Relaxed structures: BaSn0.75Ti0.25O3/KNbO3 on KNbO3(001)

Each layer is strained to the substrate's lattice, and an alloy is one ordered cell. In a superlattice, the layers' middles were held while the interfaces relaxed.

Bulk BaSn0.75Ti0.25O3, strained in its (001) plane, started from a⁻a⁻c⁻ tilts (BaSn0.75Ti0.25O3), relaxed in r2SCAN:
{"group": "P4/m", "cell": {"a": 5.652, "c": 8.344}, "sites": [["Ba", "4i", 0, 0.5, 0.2539], ["O", "2g", 0, 0, 0.2569], ["O", "2h", 0.5, 0.5, 0.2513], ["O", "4j", 0.2348, 0.7349, 0], ["O", "4k", 0.2413, 0.2465, 0.5], ["Sn", "1a", 0, 0, 0], ["Sn", "1c", 0.5, 0.5, 0], ["Sn", "1d", 0.5, 0.5, 0.5], ["Ti", "1b", 0, 0, 0.5]]}

A superlattice of the two layers (11 Ba, 13 K, 13 Nb, 72 O, 8 Sn and 3 Ti atoms), relaxed in r2SCAN:
120
Lattice="5.652 0 0 0 5.652 0 0.0006 -0.0038 48.9259" pbc="T T T"
Sn 0 5.648 0.011
O 1.44 1.438 0.098
O 4.209 1.435 0.098
O 1.441 4.209 0.096
O 4.214 4.206 0.097
Ba 0 2.823 2.133
O 2.826 2.824 2.138
O 0 5.649 2.108
Ba 2.826 5.649 2.133
O 1.456 1.438 4.18
O 4.212 1.453 4.179
Ti 2.826 2.824 4.175
O 1.441 4.194 4.18
O 4.197 4.209 4.179
Sn 0 5.65 4.178
Ba 0 2.824 6.229
O 2.827 2.824 6.207
Ba 2.826 5.65 6.229
O 0 5.65 6.251
O 4.149 1.322 8.347
O 1.324 1.502 8.345
Sn 2.826 2.825 8.346
O 4.329 4.147 8.347
O 1.503 4.327 8.345
Sn 0 5.651 8.346
O 0.001 5.65 10.443
Ba 0 2.824 10.465
O 2.825 2.824 10.49
Ba 2.826 5.65 10.465
O 1.462 1.431 12.519
O 4.219 1.46 12.518
Ti 2.826 2.824 12.519
O 1.433 4.188 12.519
O 4.191 4.217 12.518
Sn 0 5.65 12.519
O 2.827 2.824 14.547
Ba 0 2.824 14.572
Ba 2.826 5.65 14.572
O 5.651 5.65 14.594
O 4.151 1.327 16.694
O 1.329 1.496 16.689
Sn 2.825 2.823 16.672
O 4.319 4.151 16.69
O 1.498 4.319 16.693
Sn 5.651 5.649 16.7
O 2.821 2.822 18.832
Ba 5.648 2.823 18.805
Ba 2.824 5.649 18.834
O 5.649 5.649 18.792
O 1.441 1.457 20.848
O 4.212 1.466 20.847
Ti 2.818 2.822 20.781
O 1.429 4.177 20.848
O 4.2 4.191 20.848
Sn 5.648 5.649 20.886
Ba 5.623 2.823 22.838
K 2.806 5.648 22.846
O 2.829 2.822 22.974
O 0.004 5.649 22.971
O 1.429 1.417 24.936
O 4.28 1.426 24.939
Nb 2.742 2.821 24.89
O 1.43 4.231 24.937
O 4.281 4.219 24.939
Nb 5.568 5.647 24.975
K 2.831 5.647 26.947
O 5.645 5.649 26.933
K 0.017 2.822 26.963
O 2.817 2.822 26.965
O 1.37 1.404 28.947
O 4.203 1.404 28.945
Nb 2.945 2.822 28.919
O 1.371 4.239 28.947
O 4.204 4.238 28.945
Nb 0.114 5.648 28.97
O 5.638 5.648 30.943
K 0.026 2.823 30.955
O 2.812 2.822 30.952
K 2.854 5.649 30.955
O 1.414 1.409 32.941
O 4.24 1.409 32.942
Nb 2.827 2.822 32.941
O 1.414 4.235 32.941
O 4.24 4.235 32.942
Nb 0.001 5.648 32.941
K 0.001 2.822 34.939
O 2.827 2.822 34.939
O 0 5.648 34.939
K 2.826 5.648 34.939
O 1.414 1.409 36.938
O 4.24 1.409 36.937
Nb 2.827 2.822 36.938
O 1.414 4.235 36.938
O 4.24 4.235 36.937
Nb 0.001 5.648 36.938
O 0.001 -0.003 38.936
K 2.827 -0.003 38.936
K 0 2.823 38.936
O 2.826 2.823 38.936
Nb 0.001 0.109 40.95
O 1.418 1.371 40.935
O 4.236 1.371 40.935
Nb 2.827 2.932 40.915
O 1.415 4.192 40.935
O 4.238 4.192 40.935
K 0.001 2.821 42.932
O 2.827 2.817 42.938
O 0.001 5.644 42.925
K 2.827 5.641 42.931
O 1.417 1.445 44.931
O 4.236 1.445 44.93
Nb 2.827 2.706 44.895
O 1.419 4.263 44.929
O 4.235 4.263 44.929
Nb 0.001 5.527 44.959
O 0.001 0.008 46.89
K 0.001 2.788 46.94
K 2.827 5.618 46.939
O 2.827 2.828 46.962
Nb 2.827 2.817 48.906
